Relaxed crystal structures

Sr2Ga (C2/m), relaxed in r2SCAN+rVV10:
{"group": "C2/m", "cell": {"a": 16.431, "b": 4.426, "c": 6.62, "beta": 101.14}, "sites": [["Sr", "4i", 0.0852, 0, 0.2895], ["Sr", "4i", 0.3408, 0, 0.1774], ["Ga", "4i", 0.2659, 0, 0.6181]]}

Sr2Ga (Pnma), relaxed in r2SCAN+rVV10:
{"group": "Pnma", "cell": {"a": 6.627, "b": 4.427, "c": 16.089}, "sites": [["Sr", "4c", 0.8652, 0.25, 0.8351], ["Sr", "4c", 0.6356, 0.25, 0.091], ["Ga", "4c", 0.1096, 0.25, 0.0165]]}

Ta5Te2 (I4/mmm), relaxed in r2SCAN+rVV10:
{"group": "I4/mmm", "cell": {"a": 3.435, "c": 25.083}, "sites": [["Ta", "2a", 0, 0, 0], ["Ta", "4e", 0, 0, 0.1227], ["Ta", "4e", 0, 0, 0.4377], ["Te", "4e", 0, 0, 0.3154]]}

V5Se2 (I4/mmm), relaxed in r2SCAN+rVV10:
{"group": "I4/mmm", "cell": {"a": 3.143, "c": 22.186}, "sites": [["V", "2a", 0, 0, 0], ["V", "4e", 0, 0, 0.1299], ["V", "4e", 0, 0, 0.4372], ["Se", "4e", 0, 0, 0.3176]]}
